Monoclinic Ir4Cd4AlB from first principles

This crystal was derived from Ir2In2B (Immm; itself a constructed crystal) by replacing 50% of the B by Al in an ordered pattern, then replacing In by Cd.

We optimised the atoms and lattice with plane-wave r2SCAN, keeping the symmetry. For comparison we relaxed it with the hybrid HSE06, PBEsol and the machine-learned potential PET-OMAD-S.

Computing times, on virtual CPUs of a shared AMD EPYC server
Method | k-points | One run
r2SCAN | 6×6×5 | 1.7 min on 1 CPU
PBEsol | 6×6×5 | 66 s on 1 CPU
HSE06 | 6×6×5 | 2.2 min on 6 CPUs
PET-OMAD-S | n/a | under 1 s on 1 CPU
One run is the wall time to compute the 10-atom cell from scratch, at fixed geometry with those k-points, plus any analysis of its bands, orbitals and charges, which differs between methods.

HSE06 tends to make a metal's bands too wide and its moments too large, so a GGA is often nearer to measurement. The density of states is a broadened average over interpolated bands, and can be 20% or more from the value at the Fermi level itself.

data_Ir4Cd4AlB
_symmetry_space_group_name_H-M 'C2/m'
_symmetry_Int_Tables_number 12
_cell_length_a 6.557
_cell_length_b 8.6
_cell_length_c 6.554
_cell_angle_alpha 90
_cell_angle_beta 116.31
_cell_angle_gamma 90
loop_
_atom_site_label
_atom_site_fract_x
_atom_site_fract_y
_atom_site_fract_z
Al1 0 0.5 0.5
B1 0 0 0
Cd1 0.2249 0.2878 0.2526
Ir1 0.0892 0 0.3528
Ir2 0.3455 0 0.0924

Formation energy (eV/atom): r2SCAN gives −0.207, HSE06 gives −0.244, PBEsol gives −0.121, PET-OMAD-S gives −0.121
Volume per atom (Å³): r2SCAN gives 16.57, HSE06 gives 16.50, PBEsol gives 16.25, PET-OMAD-S gives 16.27
Bulk modulus (GPa): PBEsol gives 161, PET-OMAD-S gives 155
Density of states at E_F (states/eV per atom): r2SCAN gives 0.36, HSE06 gives 0.29, PBEsol gives 0.40
Shear modulus (GPa): PBEsol gives 57, PET-OMAD-S gives 54
Debye temperature from elasticity (K): PBEsol gives 278, PET-OMAD-S gives 272

It has no band gap in r2SCAN, and the states at the Fermi level are mainly Ir d. It has none in HSE06 either.

At 0 K, r2SCAN finds no imaginary vibration at the zone centre.